Relaxed structures from a DFT study of gaseous SiF3(acac); name: (acetylacetonato)trifluorosilane

They can include metastable forms and fragments. An ion may have rearranged or come apart. Learned potentials proposed many of the starting structures.

The neutral form of SiF3(acac) (5 C, 3 F, 7 H, 2 O and 1 Si atoms, singlet), relaxed in ωB97X-D3(BJ):
18
pbc="F F F"
Si 1.62 1.512 -0.301
F 3.237 1.476 -0.328
F 1.452 2.054 -1.796
F 1.505 2.481 0.965
C 1.108 -2.44 0.369
C 0.614 -1.045 0.151
O 1.575 -0.175 -0.036
C -0.721 -0.714 0.15
C -1.113 0.631 -0.075
C -2.559 1.031 -0.094
O -0.273 1.549 -0.27
H 0.284 -3.147 0.528
H 1.701 -2.749 -0.505
H 1.782 -2.45 1.239
H -1.473 -1.484 0.314
H -3.229 0.181 0.086
H -2.722 1.804 0.672
H -2.787 1.486 -1.07

The cation of SiF3(acac) (5 C, 3 F, 7 H, 2 O and 1 Si atoms, charge +1, doublet), relaxed in ωB97X-D3(BJ):
18
pbc="F F F"
Si 2.949 1.187 -0.687
F 2.924 0.829 -2.204
F 3.394 2.647 -0.419
F 3.763 0.14 0.131
C 0.945 -1.242 -0.402
C 0.523 0.127 -0.011
O 1.357 1.118 -0.132
C -0.754 0.513 0.477
C -1.847 -0.452 0.744
C -3.281 -0.117 0.522
O -1.418 -1.472 1.257
H 0.094 -1.912 -0.556
H 1.575 -1.204 -1.304
H 1.55 -1.66 0.423
H -0.873 1.558 0.787
H -3.526 0.825 1.039
H -3.453 0.044 -0.555
H -3.923 -0.928 0.891

The anion of SiF3(acac) (5 C, 3 F, 7 H, 2 O and 1 Si atoms, charge -1, doublet), relaxed in ωB97X-D3(BJ):
18
pbc="F F F"
Si 1.915 0.937 -0.128
F 3.311 0.092 -0.051
F 1.616 1.857 -1.446
F 2.67 2.219 0.634
C -1.335 0.817 2.256
C -0.494 0.402 1.088
O 0.754 0.945 1.102
C -0.918 -0.423 0.051
C -0.057 -0.822 -0.968
C -0.454 -1.715 -2.107
O 1.235 -0.475 -0.954
H -2.338 0.366 2.199
H -0.868 0.509 3.211
H -1.445 1.917 2.296
H -1.953 -0.777 0.047
H 0.166 -2.631 -2.116
H -1.513 -2.008 -2.038
H -0.291 -1.209 -3.076

The neutral form of SiF2(acac) (5 C, 2 F, 7 H, 2 O and 1 Si atoms, doublet), relaxed in ωB97X-D3(BJ):
17
pbc="F F F"
Si 2.075 0.369 -0.439
F 3.265 0.316 0.595
F 2.725 0.74 -1.826
C -1.142 2.349 0.7
C -0.329 1.173 0.282
O 0.992 1.494 0
C -0.776 -0.138 0.165
C -0.009 -1.23 -0.222
C -0.48 -2.637 -0.359
O 1.336 -1.073 -0.527
H -1.154 3.117 -0.093
H -0.713 2.819 1.602
H -2.177 2.051 0.917
H -1.825 -0.327 0.4
H 0.097 -3.308 0.3
H -1.545 -2.719 -0.101
H -0.339 -2.997 -1.393

The cation of SiF2(acac) (5 C, 2 F, 7 H, 2 O and 1 Si atoms, charge +1, singlet), relaxed in ωB97X-D3(BJ):
17
pbc="F F F"
Si 1.857 1.134 -0.267
F 2.912 1.386 0.842
F 2.262 1.786 -1.615
C -1.919 1.699 0.764
C -0.714 0.949 0.344
O 0.375 1.688 0.214
C -0.696 -0.424 0.097
C 0.453 -1.112 -0.297
C 0.496 -2.569 -0.558
O 1.607 -0.488 -0.467
H -2.107 2.504 0.034
H -1.716 2.187 1.731
H -2.799 1.05 0.846
H -1.621 -0.986 0.218
H 1.237 -3.028 0.118
H -0.483 -3.04 -0.418
H 0.856 -2.736 -1.586
